Relaxed crystal structures

Cd4TeSe3 (Pmm2), relaxed in HSE06+D3:
{"group": "Pmm2", "cell": {"a": 4.352, "b": 8.706, "c": 6.134}, "sites": [["Cd", "1a", 0, 0, 0], ["Cd", "1b", 0, 0.5, 0.0379], ["Cd", "2h", 0.5, 0.2614, 0.5373], ["Te", "1c", 0.5, 0, 0.2788], ["Se", "1d", 0.5, 0.5, 0.2777], ["Se", "2g", 0, 0.2584, 0.7786]]}

Zn4TeS3 (Pmm2), relaxed in HSE06+D3:
{"group": "Pmm2", "cell": {"a": 3.914, "b": 7.84, "c": 5.495}, "sites": [["Zn", "1a", 0, 0, 0], ["Zn", "1b", 0, 0.5, 0.0646], ["Zn", "2h", 0.5, 0.2714, 0.5659], ["Te", "1c", 0.5, 0, 0.301], ["S", "1d", 0.5, 0.5, 0.2992], ["S", "2g", 0, 0.2639, 0.8007]]}

Zn4TeS3 (P-43m), relaxed in HSE06+D3:
{"group": "P-43m", "cell": {"a": 5.531}, "sites": [["Zn", "4e", 0.2653, 0.2653, 0.2653], ["Te", "1a", 0, 0, 0], ["S", "3c", 0, 0.5, 0.5]]}

Cd4TeS3 (Pmm2), relaxed in HSE06+D3:
{"group": "Pmm2", "cell": {"a": 4.224, "b": 8.462, "c": 5.926}, "sites": [["Cd", "1a", 0, 0, 0], ["Cd", "1b", 0, 0.5, 0.0638], ["Cd", "2h", 0.5, 0.269, 0.5636], ["Te", "1c", 0.5, 0, 0.2995], ["S", "1d", 0.5, 0.5, 0.2974], ["S", "2g", 0, 0.2636, 0.7993]]}

Zn4TeSe3 (Pmm2), relaxed in HSE06+D3:
{"group": "Pmm2", "cell": {"a": 4.052, "b": 8.106, "c": 5.711}, "sites": [["Zn", "1a", 0, 0, 0], ["Zn", "1b", 0, 0.5, 0.038], ["Zn", "2h", 0.5, 0.2628, 0.5383], ["Te", "1c", 0.5, 0, 0.2795], ["Se", "1d", 0.5, 0.5, 0.2784], ["Se", "2g", 0, 0.2585, 0.7792]]}

Hg4TeSe3 (Pmm2), relaxed in HSE06+D3:
{"group": "Pmm2", "cell": {"a": 4.369, "b": 8.737, "c": 6.176}, "sites": [["Hg", "1a", 0, 0, 0], ["Hg", "1b", 0, 0.5, 0.0417], ["Hg", "2h", 0.5, 0.2578, 0.537], ["Te", "1c", 0.5, 0, 0.2771], ["Se", "1d", 0.5, 0.5, 0.2808], ["Se", "2g", 0, 0.2586, 0.7795]]}

ZnS (F-43m), relaxed in HSE06+D3:
{"group": "F-43m", "cell": {"a": 5.359}, "sites": [["Zn", "4a", 0, 0, 0], ["S", "4c", 0.25, 0.25, 0.25]]}

Cd4TeS3 (P-43m), relaxed in HSE06+D3:
{"group": "P-43m", "cell": {"a": 5.967}, "sites": [["Cd", "4e", 0.2645, 0.2645, 0.2645], ["Te", "1a", 0, 0, 0], ["S", "3c", 0, 0.5, 0.5]]}
